Relaxed structures: Mo(110) on Hf-ended SrHfO3(010) (orthorhombic perovskite structure)

The metal film is strained to fit the substrate, and the learned potential PET-MAD placed it. DFT then relaxed the substrate's upper half and the film's two nearest planes, with the rest of the film rigid.

The substrate's slab alone (8 Hf, 24 O and 8 Sr atoms), relaxed in r2SCAN+rVV10:
40
Lattice="5.7537 5.781 0 -5.7537 5.781 0 0 0 26.1294" pbc="T T F"
O -0.382 3.041 5.5
O -2.494 5.931 5.5
O 3.259 5.931 5.5
O -0.383 8.822 5.5
Sr -0.099 5.559 5.641
Sr -2.777 8.449 5.641
Sr 2.976 8.449 5.641
Sr -0.099 11.34 5.641
O 1.665 4.096 7.228
O -4.542 6.987 7.228
O 1.212 6.987 7.228
O 1.665 9.878 7.228
Hf 0.007 2.865 7.483
Hf -2.884 5.756 7.483
Hf 2.87 5.756 7.483
Hf 0.007 8.646 7.483
O -1.626 1.633 7.822
O -1.251 4.524 7.822
O 4.503 4.524 7.822
O -1.626 7.414 7.822
O 0.384 2.862 9.562
O -3.264 5.752 9.561
O 2.49 5.752 9.561
O 0.384 8.643 9.562
Sr -0.06 0.103 9.686
Sr -2.82 2.993 9.685
Sr 2.934 2.993 9.685
Sr -0.06 5.884 9.686
O -1.488 1.511 11.303
O -1.396 4.402 11.305
O 4.357 4.402 11.305
O -1.488 7.293 11.303
Hf 0.057 2.924 11.493
Hf -2.94 5.814 11.493
Hf 2.814 5.814 11.493
Hf 0.057 8.705 11.492
O 1.364 1.398 11.79
O -4.249 4.29 11.788
O 1.505 4.29 11.788
O 1.364 7.179 11.79

The strained film alone (36 Mo atoms), relaxed in r2SCAN+rVV10:
36
Lattice="5.7537 5.781 0 -5.7537 5.781 0 0 0 26.1294" pbc="T T F"
Mo 1.043 1.204 14.261
Mo -0.874 3.131 14.261
Mo 2.322 3.773 14.261
Mo -2.792 5.058 14.261
Mo 0.404 5.7 14.261
Mo 3.601 6.343 14.261
Mo -1.514 7.627 14.261
Mo 1.683 8.27 14.261
Mo -0.235 10.197 14.261
Mo -0.552 0.882 16.317
Mo -2.47 2.809 16.317
Mo 0.726 3.452 16.317
Mo 3.923 4.094 16.317
Mo -4.388 4.736 16.317
Mo -1.192 5.379 16.317
Mo 2.005 6.021 16.317
Mo -3.11 7.306 16.317
Mo 0.087 7.948 16.317
Mo 1.046 1.203 18.504
Mo -0.872 3.13 18.504
Mo 2.325 3.773 18.504
Mo -2.79 5.058 18.504
Mo 0.407 5.7 18.504
Mo 3.603 6.342 18.504
Mo -1.511 7.627 18.504
Mo 1.685 8.269 18.504
Mo -0.232 10.196 18.504
Mo -0.552 0.882 20.726
Mo -2.47 2.809 20.726
Mo 0.727 3.452 20.726
Mo 3.923 4.094 20.726
Mo -4.388 4.736 20.726
Mo -1.191 5.379 20.726
Mo 2.005 6.021 20.726
Mo -3.109 7.306 20.726
Mo 0.087 7.948 20.726
